Relaxed structures: amorphous SiO2/HfO2 with an oxide layer of 50% La and 50% V

Each slab has the added oxide between SiO2 below and HfO2 above. Learned potentials melted, quenched and relaxed it. DFT then relaxed only its middle, for up to 12 steps.

A slab (Hf24La4O112Si24V4), relaxed in r2SCAN:
168
Lattice="10.5 0 0 0 10.5 0 0 0 30" pbc="T T F"
O 3.003 5.303 5.312
O 2.218 7.992 5.345
O 0.328 6.162 5.545
O 0.389 10.054 5.582
Si 1.937 6.441 5.85
O 3.007 0.001 5.874
O 3.948 2.685 5.865
O 8.006 0.011 6.003
O 5.602 4.932 6.092
O 9.13 8.247 6.071
Si 1.809 9.397 6.107
Si 4.059 4.326 6.157
O 8.254 5.712 6.309
Si 9.542 6.713 6.423
Si 9.46 9.825 6.366
Si 3.913 1.186 6.584
O 5.473 0.71 6.74
Si 6.841 5.403 7.089
Si 6.946 0.243 7.246
O 2.064 6.485 7.475
O 3.537 4.511 7.638
O 1.465 8.93 7.67
O 6.519 6.773 7.912
O 10.076 6.903 7.949
O 9.767 10.467 7.856
O 3.166 1.264 8.03
O 7.048 4.171 8.144
O 6.835 9.361 8.116
O 7.665 1.368 8.197
Si 1.074 7.456 8.31
Si 9.141 1.09 8.872
Si 6.793 7.977 8.971
O 10.055 2.446 9.108
Si 3.172 4.233 9.198
O 1.585 3.963 9.398
Si 3.274 1.448 9.608
O 3.973 2.919 9.781
Si 7.296 4.065 9.766
O 8.155 7.653 9.787
O 1.306 7.656 9.869
O 5.583 8.323 10.016
O 4.14 0.19 10.085
O 8.605 4.997 10.149
Si 0.75 2.782 10.175
O 3.509 5.479 10.18
O 8.858 0.463 10.345
O 1.802 1.508 10.274
O 7.418 2.618 10.495
O 6.121 4.804 10.611
Si 8.611 6.49 10.82
Si 5.149 9.68 10.818
O 6.433 0.078 11.201
Si 7.659 1.143 11.219
Si 0.967 7.502 11.427
O 10.058 6.688 11.503
O 0.149 3.151 11.595
Si 3.414 5.698 11.778
O 7.519 6.511 12.025
Si 6.266 5.459 12.103
O 2.206 6.722 12.108
O 4.31 9.135 12.096
O 0.788 8.877 12.251
O 4.851 6.213 12.351
O 3.087 4.355 12.646
O 8.038 1.409 12.748
La 9.137 3.525 13.209
O 6.654 4.447 13.294
V 4.032 9.548 13.778
Si 0.755 9.144 13.865
O 5.134 0.179 14.146
Si 2.671 4.394 14.226
O 1.018 4.582 14.261
O 2.246 9.733 14.308
O 9.945 9.853 14.384
O 0.857 7.596 14.564
O 4.434 8.219 14.679
La 7.767 0.104 14.846
O 3.294 3.115 14.979
O 3.294 5.677 15.009
O 9.276 5.665 14.956
O 9.062 2.413 15.137
V 0.338 5.991 15.14
La 5.61 4.665 15.449
O 6.062 2.16 15.775
O 6.801 8.703 16.163
La 2.849 7.717 16.28
O 1.081 2.649 16.582
O 7.224 6.003 16.68
O 0.914 6.079 16.751
Hf 3.01 2.538 16.945
Hf 9.712 2.661 16.99
Si 6.455 7.43 17.033
O 8.022 0.985 17.134
O 3.973 0.799 17.206
O 4.877 6.839 17.181
V 6.728 2.063 17.296
O 7.566 3.533 17.444
O 4.462 3.942 17.356
O 1.084 10.207 17.498
O 9.799 4.408 18.069
Hf 7.966 5.451 18.632
O 6.923 7.455 18.613
O 2.369 4.305 18.68
O 2.579 6.9 18.716
O 10.082 1.637 18.758
O 2.423 1.74 18.921
O 5.852 1.849 18.875
Hf 4.18 5.324 18.858
O 9.562 6.787 18.921
V 0.881 0.279 18.987
Hf 0.764 5.604 18.968
Hf 4.136 0.486 19.19
O 6.095 4.921 19.276
O 4.725 9.125 19.671
O 10.399 9.625 19.752
O 2.407 9.901 19.774
O 8.118 4.035 20.167
Hf 2.769 8.031 20.394
Hf 6.284 8.089 20.434
Hf 9.543 2.652 20.484
Hf 2.363 3.044 20.466
Hf 6.197 3.128 20.466
O 4.189 4.007 20.468
O 0.606 4.17 20.476
Hf 9.368 8.082 20.473
O 7.793 9.278 20.55
O 4.365 6.813 20.799
O 0.94 7.003 20.767
O 4.316 1.508 20.922
O 7.818 6.686 20.909
O 0.86 1.58 20.972
O 7.796 1.712 20.96
O 2.592 7.977 22.542
O 6.096 7.98 22.541
O 9.599 7.977 22.54
O 2.592 2.729 22.559
O 6.089 2.73 22.555
O 9.59 2.731 22.556
O 2.594 0.202 22.747
O 9.595 0.203 22.744
O 2.596 5.447 22.742
O 9.594 5.449 22.74
O 6.094 5.45 22.734
O 6.093 0.204 22.75
Hf 0.844 1.318 23.038
Hf 4.343 1.319 23.042
Hf 7.845 1.319 23.039
Hf 0.846 6.564 23.022
Hf 4.344 6.566 23.021
Hf 7.845 6.568 23.02
Hf 2.595 3.982 24.14
Hf 6.093 3.986 24.136
Hf 9.592 3.983 24.138
Hf 2.594 9.226 24.13
Hf 6.095 9.228 24.132
Hf 9.596 9.226 24.128
O 0.84 2.684 24.513
O 4.345 2.687 24.516
O 7.842 2.689 24.512
O 0.844 7.928 24.498
O 4.348 7.934 24.494
O 7.847 7.935 24.494
O 0.844 5.127 24.556
O 4.345 5.131 24.556
O 7.841 5.133 24.554
O 0.844 10.371 24.56
O 4.341 10.374 24.565
O 7.847 10.375 24.56

A slab (Hf24La4O112Si24V4), relaxed in r2SCAN:
168
Lattice="10.5 0 0 0 10.5 0 0 0 30" pbc="T T F"
O 5.545 3.432 5.427
O 0.218 3.483 5.422
O 7.656 1.917 5.495
O 2.867 2.865 5.46
O 0.972 0.906 5.558
O 0.403 8.743 5.615
O 8.999 10.304 5.615
O 10.279 6.094 5.733
O 8.203 4.44 5.831
Si 1.363 2.436 5.949
Si 7.058 3.302 6.043
O 2.228 7.192 6.145
Si 0.024 10.211 6.137
Si 9.795 4.607 6.182
Si 4.264 2.882 6.306
Si 7.805 0.562 6.36
Si 0.621 7.326 6.356
O 6.435 10.212 6.356
O 4.045 9.175 6.605
O 4.459 1.349 6.835
Si 5.028 10.358 7.138
Si 3.308 7.849 7.154
O 4.31 6.599 7.444
O 1.403 2.57 7.57
O 6.815 3.069 7.614
O 4.238 3.925 7.564
O 10.083 4.404 7.794
O 0.079 10.281 7.774
O 8.265 0.832 7.905
O 0.199 7.421 7.94
O 2.075 5.135 7.975
Si 3.682 5.298 8.197
Si 1.043 3.939 8.37
O 2.537 8.238 8.543
O 5.268 10.115 8.717
Si 9.358 0.05 8.826
Si 6.885 3.345 9.218
Si 1.151 7.726 9.215
O 8.672 9.134 9.269
O 6.733 4.933 9.556
O 8.377 2.978 9.819
O 3.961 5.633 9.768
O 5.579 2.599 9.907
O 1.109 3.596 9.887
O 9.732 0.861 10.165
O 1.282 6.396 10.16
O 0.692 8.847 10.29
Si 5.215 9.718 10.284
O 4.393 8.323 10.444
O 7.947 6.944 10.669
Si 8.066 8.572 10.668
Si 4.288 6.773 10.898
O 6.675 9.364 10.896
Si 9.2 2.154 10.987
Si 7.001 5.662 10.988
O 4.592 0.489 11.095
Si 4.658 2.122 11.2
O 3.054 2.633 11.357
Si 1.539 3.29 11.385
O 5.648 6.308 11.619
O 0.096 2.586 11.849
Si 1.595 6.253 11.758
Si 0.199 8.767 11.85
O 9.088 8.919 11.873
O 3.128 6.711 12.026
O 8.057 2.004 12.11
O 7.463 4.549 12.072
O 1.498 4.694 12.222
O 5.498 2.697 12.467
O 0.61 7.306 12.481
O 0.877 9.968 12.663
Si 7.058 3.109 12.821
O 9.395 0.943 14.144
V 0.301 0.107 14.247
O 7.361 3.186 14.373
O 1.309 1.349 14.935
O 9.345 5.353 14.925
La 9.993 3.12 14.964
O 0.063 9.338 15.275
O 1.638 6.116 15.696
La 5.144 6.995 15.665
O 4.326 2.053 15.804
O 4.065 4.802 16.054
O 6.921 5.554 16.083
O 5.883 9.153 16.097
O 7.354 0.894 16.297
O 1.607 3.534 16.435
V 8.597 5.501 16.405
La 6.128 3.056 16.486
Hf 2.644 1.662 16.574
V 2.486 5.052 16.669
O 8.932 3.796 16.916
La 1.348 8.22 16.881
O 2.746 10.216 16.933
O 3.598 7.322 17.022
O 9.276 6.949 17.074
V 6.518 10.28 17.181
O 5.41 0.834 18.119
O 7.604 9.463 18.343
O 2.381 5.514 18.377
O 2.756 1.736 18.594
O 5.197 5.534 18.725
O 10.382 1.772 18.846
O 7.8 1.887 18.842
O 7.883 5.259 18.779
O 10.222 8.828 18.849
O 2.445 8.649 18.907
O 5.014 8.737 18.895
O 10.363 5.254 18.989
Hf 3.633 10.366 18.957
Hf 3.861 6.977 19.134
Hf 9.085 3.545 19.212
Hf 9.159 6.911 19.16
Hf 9.07 0.19 19.277
Hf 1.386 1.9 20.316
Hf 6.375 5.269 20.291
O 7.576 7.281 20.292
Hf 6.406 1.881 20.418
Hf 1.335 5.192 20.4
Hf 1.142 8.773 20.442
Hf 6.374 8.9 20.378
O 2.325 0.051 20.517
O 2.387 3.571 20.516
O 2.393 6.914 20.611
O 7.634 0.055 20.673
O 5.045 0.166 20.724
O 5.218 3.495 20.745
O 7.681 3.586 20.653
O 10.323 0 20.845
O 10.362 3.478 20.829
O 10.327 7.098 20.833
O 5.116 7.055 20.855
O 0.995 1.804 22.486
O 6.244 1.804 22.484
O 0.997 5.305 22.487
O 6.247 5.306 22.486
O 0.996 8.804 22.486
O 6.246 8.804 22.487
O 3.717 1.802 22.68
O 8.968 1.802 22.68
O 3.717 5.301 22.681
O 8.968 5.301 22.682
O 3.718 8.8 22.682
O 8.967 8.801 22.681
Hf 4.831 0.051 22.969
Hf 10.081 0.051 22.968
Hf 4.831 3.551 22.969
Hf 10.083 3.551 22.97
Hf 4.832 7.051 22.971
Hf 10.082 7.052 22.97
Hf 2.245 1.8 24.07
Hf 7.495 1.8 24.07
Hf 2.246 5.3 24.072
Hf 7.496 5.3 24.071
Hf 2.246 8.798 24.071
Hf 7.496 8.799 24.07
O 0.95 0.053 24.443
O 6.199 0.055 24.442
O 0.949 3.554 24.444
O 6.2 3.554 24.441
O 0.949 7.055 24.446
O 6.199 7.054 24.445
O 3.391 0.05 24.492
O 8.641 0.049 24.492
O 3.392 3.55 24.495
O 8.642 3.55 24.494
O 3.39 7.048 24.494
O 8.64 7.049 24.493

A slab (Hf24La4O112Si24V4), relaxed in r2SCAN:
168
Lattice="10.5 0 0 0 10.5 0 0 0 30" pbc="T T F"
O 1.528 5.65 5.428
O 10.086 7.745 5.527
O 2.357 2.89 5.629
O 7.409 8.107 5.615
O 4.692 8.739 5.569
O 2.846 0.21 5.676
O 0.362 1.265 5.703
O 2.122 8.178 6.048
O 3.949 4.829 6.053
Si 0.961 7.053 6.109
O 8.904 10.155 6.097
Si 1.901 1.433 6.191
Si 2.369 4.428 6.183
Si 8.849 8.543 6.248
O 8.444 2.309 6.328
O 6.804 4.389 6.341
Si 3.306 9.261 6.275
Si 5.981 8.136 6.379
Si 9.491 1.085 6.548
Si 5.364 5.053 6.822
O 5.612 6.641 6.862
Si 8.04 3.655 7.152
O 9.398 4.539 7.404
O 1.598 4.3 7.638
O 0.579 6.617 7.626
O 6.166 9.104 7.687
O 1.927 1.31 7.824
O 8.875 8.168 7.822
O 3.611 9.394 7.875
O 9.86 1.13 8.136
Si 0.256 5.11 8.142
O 5.057 4.369 8.253
O 7.438 3.297 8.629
Si 4.966 9.235 8.766
Si 0.757 1.27 8.94
O 5.316 0.293 9.126
Si 6.036 3.789 9.384
Si 8.924 8.267 9.431
O 0.118 5.057 9.744
O 0.907 10.357 9.736
O 10.46 7.963 9.887
O 7.868 7.172 10.001
O 1.086 2.332 10.111
O 4.823 8.411 10.119
O 8.494 9.702 10.093
O 5.195 2.669 10.2
O 6.224 5.075 10.339
Si 5.356 1.092 10.501
Si 0.928 9.035 10.639
Si 7.318 6.026 10.997
O 2.47 8.691 10.986
O 6.837 1.037 11.157
Si 10.1 4.937 11.272
O 4.229 0.268 11.385
O 8.521 5.058 11.36
Si 3.978 9.131 11.353
Si 7.787 10.278 11.443
Si 1.08 2.476 11.744
O 10.361 3.502 11.949
O 6.827 9.111 11.997
O 0.236 9.131 12.091
O 0.254 6.048 12.296
O 2.392 3.19 12.382
O 6.718 6.595 12.405
O 0.819 1.082 12.509
O 8.796 0.271 12.61
O 4.516 8.529 12.743
Si 10.327 10.395 12.99
V 6.195 8.016 13.25
O 3.587 5.221 13.65
Si 2.697 3.863 13.844
V 0.123 5.72 14.048
O 9.218 5.033 14.438
O 7.34 8.564 14.405
O 1.321 4.524 14.502
O 10.372 9.828 14.507
O 5.211 7.085 14.594
O 2.59 7.679 14.551
Si 3.664 6.473 14.711
O 3.271 2.756 14.849
O 0.319 2.004 14.991
O 0.144 6.987 15.235
O 7.79 1.492 15.584
Hf 1.288 8.8 15.571
Hf 8.065 9.916 15.841
O 2.616 10.278 16.102
O 3.637 5.951 16.238
O 6.891 4.306 16.264
Hf 3.432 1.53 16.425
O 5.392 1.978 16.392
V 6.942 2.638 16.543
V 0.11 1.971 16.561
O 6.299 9.58 16.709
O 9.711 0.402 16.846
La 5.728 6.984 16.936
O 9.717 3.346 16.966
La 9.312 5.655 16.97
O 8.754 8.484 17.036
O 1.809 2.383 17.232
O 0.982 8.702 17.519
La 2.596 4.524 18.235
O 7.246 2.637 18.302
O 4.182 8.586 18.271
O 4.024 0.621 18.426
O 0.608 5.764 18.391
O 4.732 5.672 18.548
O 7.533 5.706 18.519
Hf 9.63 9.626 18.592
O 4.426 3.129 18.662
Hf 2.427 9.662 18.715
Hf 5.833 9.866 18.662
O 7.8 0.078 18.751
O 0.766 0.396 18.816
Hf 6.069 4.211 19.144
O 6.466 8.112 19.469
O 9.487 7.918 19.705
O 1.978 8.174 19.949
O 9.472 2.672 20.062
O 2.304 2.77 20.134
Hf 7.826 1.578 20.199
Hf 4.127 1.778 20.218
Hf 0.654 6.628 20.197
Hf 7.837 6.758 20.239
La 4.192 7.183 20.205
Hf 0.65 1.677 20.343
O 5.795 0.241 20.546
O 2.634 0.213 20.647
O 6.085 2.787 20.587
O 2.377 5.561 20.59
O 9.472 0.169 20.704
O 6.147 5.534 20.749
O 9.446 5.576 20.768
O 0.721 1.395 22.361
O 4.222 1.393 22.363
O 7.724 1.396 22.363
O 0.724 6.643 22.361
O 4.223 6.644 22.358
O 7.722 6.646 22.36
O 0.727 4.117 22.557
O 4.225 4.117 22.558
O 7.724 4.119 22.556
O 0.729 9.368 22.559
O 4.225 9.367 22.558
O 7.725 9.369 22.557
Hf 2.475 5.232 22.845
Hf 5.975 5.232 22.844
Hf 9.475 5.232 22.843
Hf 2.477 10.482 22.848
Hf 5.975 10.482 22.847
Hf 9.477 10.482 22.846
Hf 0.725 2.645 23.946
Hf 4.225 2.647 23.947
Hf 7.725 2.647 23.946
Hf 0.726 7.895 23.945
Hf 4.225 7.894 23.945
Hf 7.724 7.896 23.945
O 9.475 1.35 24.318
O 2.473 1.354 24.318
O 5.975 1.354 24.318
O 2.477 6.603 24.315
O 5.973 6.603 24.315
O 9.474 6.6 24.315
O 2.475 3.795 24.375
O 5.976 3.794 24.372
O 9.475 3.791 24.368
O 2.476 9.044 24.377
O 5.975 9.043 24.373
O 9.476 9.04 24.369

A slab (Hf24La4O112Si24V4), relaxed in r2SCAN:
168
Lattice="10.5 0 0 0 10.5 0 0 0 30" pbc="T T F"
O 2.196 9.582 5.344
O 3.457 1.497 5.484
O 4.907 9.695 5.503
O 2.229 6.995 5.629
O 3.56 4.339 5.727
O 10.252 8.343 5.86
Si 3.481 10.419 5.915
Si 1.383 8.343 6.063
O 7.583 8.795 6.114
Si 3.714 2.834 6.413
Si 2.72 5.62 6.393
O 10.402 2.577 6.624
Si 6.082 9.27 6.579
O 9.355 0.16 6.7
O 1.267 4.969 6.714
Si 9.071 9.065 6.771
O 5.261 2.635 6.934
O 6.335 0.138 7.395
Si 0.986 3.529 7.388
O 5.471 8.047 7.443
Si 9.438 1.567 7.48
O 2.467 2.821 7.51
O 7.912 2.169 7.633
O 3.667 6.087 7.64
O 3.37 10.364 7.555
Si 6.341 1.71 7.75
O 1.453 8.596 7.669
O 9.073 8.654 8.359
Si 4.519 7.212 8.452
Si 2.511 9.425 8.573
O 0.241 3.894 8.761
O 10.253 1.353 8.874
O 9.43 6.233 9.1
O 3.45 8.221 9.163
O 6.087 1.725 9.303
Si 8.935 7.705 9.647
O 1.855 10.393 9.606
O 5.327 6.599 9.685
Si 9.86 4.788 9.813
Si 0.931 1.159 9.993
O 7.429 7.931 10.239
O 1.912 2.384 10.407
O 8.622 3.899 10.451
O 4.516 3.11 10.677
Si 5.61 1.946 10.787
Si 6.009 7.475 10.867
O 9.912 8.124 10.866
O 2.712 4.754 11.217
O 0.141 5.117 11.191
O 4.937 0.594 11.325
O 0.3 0.592 11.359
Si 3.046 3.15 11.356
O 4.99 8.551 11.548
O 6.894 2.325 11.695
Si 8.222 3.221 11.898
Si 1.501 5.448 12.009
O 6.319 6.397 12.025
O 1.474 7.083 12.082
Si 4.338 9.909 12.219
Si 0.054 7.826 12.321
O 2.685 10.065 12.252
Si 1.181 0.061 12.599
O 9.418 2.435 12.619
O 3.173 2.55 12.831
O 7.777 4.334 13.043
O 0.327 9.255 13.084
O 7.426 9.091 13.299
V 6.373 5.375 13.393
O 1.553 4.945 13.523
O 9.527 7.302 13.464
O 4.788 4.87 13.69
O 1.013 1.159 13.793
O 4.712 10.048 13.776
Si 9.963 1.804 14.06
V 8.831 9.15 14.138
O 9.121 0.425 14.33
O 6.891 6.348 14.606
La 3.59 1.546 14.876
Hf 3.056 5.276 14.911
O 9.972 2.964 15.136
La 5.797 8.446 15.134
La 9.535 5.25 15.172
O 3.51 7.376 15.194
O 8.297 8.681 15.613
O 2.582 3.625 15.838
O 1.389 6.208 15.775
O 1.435 8.98 15.947
Si 2.188 7.57 16.18
O 7.216 4.317 16.255
O 5.079 2.655 16.423
O 4.684 5.271 16.379
O 5.212 10.379 16.502
O 2.224 1.19 16.831
V 5.76 4.095 16.982
O 9.239 6.221 17.134
O 9.951 0.57 17.455
Hf 1.164 10.157 17.544
Hf 2.288 3.028 17.718
O 2.546 7.463 17.749
O 5.337 8.046 17.723
V 5.012 9.727 18.021
O 3.393 9.89 18.46
O 0.475 3.071 18.692
O 0.217 8.556 18.729
O 7.765 2.642 18.751
O 2.443 4.74 18.81
Hf 9.265 7.028 18.824
O 7.609 8.266 18.828
Hf 9.476 1.735 18.948
O 5.758 4.633 18.856
O 3.754 2.534 18.985
Hf 6.024 6.809 19.273
O 5.849 10.444 19.415
O 1.225 0.469 19.59
Hf 2.221 6.798 19.59
O 0.242 5.994 19.71
O 7.79 5.804 19.799
O 4.217 6.332 19.939
Hf 7.346 3.86 20.224
O 9.032 0.262 20.277
Hf 3.87 4.26 20.321
La 3.545 0.765 20.44
Hf 7.448 9.432 20.431
Hf 0.722 4.206 20.481
Hf 0.273 9.486 20.524
O 9.3 3.201 20.838
O 5.993 8.042 20.891
O 9.145 8.247 20.947
O 2.005 8.379 20.878
O 2.272 2.853 21.009
O 5.606 3.095 20.986
O 2.249 5.405 21.133
O 0.444 4.248 22.604
O 3.943 4.247 22.605
O 7.445 4.249 22.604
O 0.443 9.496 22.586
O 3.94 9.495 22.585
O 7.442 9.496 22.587
O 0.445 1.725 22.795
O 3.948 1.723 22.794
O 7.447 1.725 22.796
O 0.444 6.97 22.787
O 3.945 6.971 22.788
O 7.444 6.97 22.787
Hf 2.197 2.839 23.09
Hf 5.696 2.839 23.091
Hf 9.195 2.841 23.09
Hf 2.195 8.088 23.07
Hf 5.695 8.087 23.07
Hf 9.195 8.086 23.07
Hf 3.946 0.249 24.173
Hf 0.446 0.25 24.173
Hf 7.446 0.25 24.175
Hf 0.444 5.506 24.183
Hf 3.944 5.507 24.184
Hf 7.444 5.507 24.185
O 2.196 9.462 24.538
O 5.693 9.461 24.537
O 9.197 9.46 24.538
O 2.196 1.4 24.61
O 5.698 1.399 24.612
O 9.196 1.399 24.612
O 2.192 4.215 24.559
O 5.694 4.215 24.559
O 9.193 4.215 24.559
O 2.193 6.656 24.604
O 5.694 6.657 24.605
O 9.194 6.656 24.605

A slab (Hf24La4O112Si24V4), relaxed in r2SCAN:
168
Lattice="10.5 0 0 0 10.5 0 0 0 30" pbc="T T F"
O 2.8 1.732 5.311
O 3.78 4.45 5.404
O 2.109 9.531 5.544
O 5.702 6.305 5.659
O 2.849 6.98 5.736
Si 3.501 2.99 6.093
Si 4.111 5.93 6.055
O 8.087 7.658 6.129
Si 2.239 0.499 6.242
O 0.204 7.961 6.442
Si 1.842 8.138 6.385
O 8.111 5.045 6.532
Si 7.133 6.383 6.531
O 4.866 2.257 6.583
O 9.102 10.183 6.647
O 0.777 1.049 6.668
Si 9.228 8.556 6.899
O 8.94 2.442 6.956
Si 9.775 1.052 7.256
O 2.535 3.349 7.358
O 3.264 0.193 7.523
Si 8.142 3.76 7.557
O 4.159 5.885 7.679
O 6.579 3.515 7.835
O 2.259 8.384 7.954
Si 5.511 2.351 8.058
O 6.653 6.576 8.074
O 4.837 8.443 8.087
Si 3.508 9.333 8.417
Si 5.133 6.892 8.522
O 8.918 8.432 8.489
O 6.283 1.079 8.703
O 9.939 0.973 8.876
Si 2.794 3.078 8.927
O 4.367 2.756 9.126
O 8.663 4.085 9.068
O 1.815 1.956 9.484
O 2.491 4.423 9.798
Si 0.536 1.152 10.033
Si 8.489 8.61 10.032
O 3.529 9.497 10.003
O 5.056 6.634 10.105
Si 6.823 0.884 10.242
O 7.752 10.05 10.306
O 7.524 7.418 10.496
O 1.151 10.265 10.514
O 7.577 2.257 10.615
Si 8.06 3.798 10.559
O 6.831 4.821 10.791
O 0.792 6.156 10.898
Si 6.41 6.366 10.981
O 9.805 8.425 10.956
Si 1.938 5.028 11.202
Si 2.444 9.637 11.205
O 5.584 0.842 11.296
O 10.293 1.784 11.281
Si 0.406 7.518 11.712
O 9.126 4.018 11.76
O 1.892 8.258 11.84
O 1.252 3.779 12.015
O 3.261 0.004 12.303
Si 10.329 3.053 12.281
O 3.042 5.483 12.275
O 6.148 6.626 12.535
Si 4.886 0.114 12.573
O 5.579 9.16 12.589
O 10.448 7.224 13.229
La 4.051 3.488 13.454
Si 5.782 7.846 13.509
O 0.284 10.127 13.716
O 10.331 2.545 13.791
O 5.005 0.958 13.929
O 6.068 4.145 13.996
La 2.112 6.629 14.346
O 4.412 7.538 14.326
O 6.835 8.095 14.715
La 9.318 8.794 14.715
Hf 0.852 1.134 14.77
O 2.701 1.958 14.839
O 2.881 4.69 15.085
Hf 4.295 0.916 15.938
Hf 6.368 4.123 15.86
O 0.455 5.389 15.881
O 0.7 8.177 15.9
O 4.622 3.055 16.007
O 8.423 4.364 16.042
O 2.412 10.292 16.013
O 9.967 0.404 16.153
O 6.68 1.684 16.196
Hf 5.171 7.74 16.241
O 5.908 5.905 16.426
O 5.153 9.714 16.434
O 3.13 7.574 16.503
O 0.85 2.475 16.709
Hf 2.707 3.487 16.682
V 9.608 5.297 16.797
V 1.97 8.81 16.816
O 8.971 6.893 17.076
Si 10.255 1.465 17.354
V 7.246 1.827 17.748
O 8.916 2.303 17.702
O 3.45 1.727 17.79
O 2.942 4.651 18.237
O 6.472 3.252 18.303
O 1.589 8.892 18.44
O 4.788 7.285 18.468
O 6.923 0.409 18.609
O 9.957 5.02 18.57
O 0.152 0.773 18.719
Hf 8.901 6.865 19.175
O 3.991 9.924 19.192
O 7.056 5.667 19.272
O 7.302 8.143 19.333
Hf 3.544 1.176 19.745
V 5.842 6.999 19.693
O 10.052 8.284 19.848
O 4.6 3.093 20.225
Hf 3.009 4.461 20.192
O 1.472 3.221 20.283
Hf 6.501 3.96 20.274
Hf 10.42 10.125 20.273
O 8.371 3.181 20.442
Hf 10.098 4.084 20.423
La 2.954 8.345 20.364
Hf 6.701 9.897 20.363
O 5.073 5.651 20.74
O 8.579 0.197 20.821
O 1.837 0.284 20.782
O 1.877 6.002 20.827
O 5.376 8.238 20.84
O 5.296 0.694 20.889
O 9.059 5.812 20.877
O 3.435 4.49 22.474
O 6.935 4.489 22.476
O 10.435 4.49 22.478
O 3.436 9.738 22.475
O 6.935 9.739 22.476
O 10.434 9.74 22.474
O 3.436 1.766 22.671
O 6.936 1.766 22.672
O 10.435 1.767 22.672
O 3.436 7.016 22.672
O 6.937 7.016 22.672
O 10.437 7.018 22.669
Hf 1.684 0.654 22.957
Hf 5.186 0.653 22.959
Hf 8.684 0.655 22.959
Hf 1.685 5.904 22.96
Hf 5.185 5.904 22.96
Hf 8.686 5.903 22.959
Hf 3.436 3.239 24.058
Hf 6.935 3.241 24.06
Hf 10.436 3.24 24.06
Hf 3.436 8.49 24.059
Hf 6.937 8.488 24.059
Hf 10.436 8.489 24.058
O 1.688 4.534 24.432
O 5.181 4.534 24.433
O 8.682 4.535 24.434
O 1.684 9.784 24.43
O 5.185 9.784 24.433
O 8.684 9.784 24.432
O 1.685 2.093 24.483
O 5.185 2.093 24.484
O 8.686 2.095 24.485
O 1.684 7.343 24.484
O 5.186 7.343 24.484
O 8.688 7.343 24.485
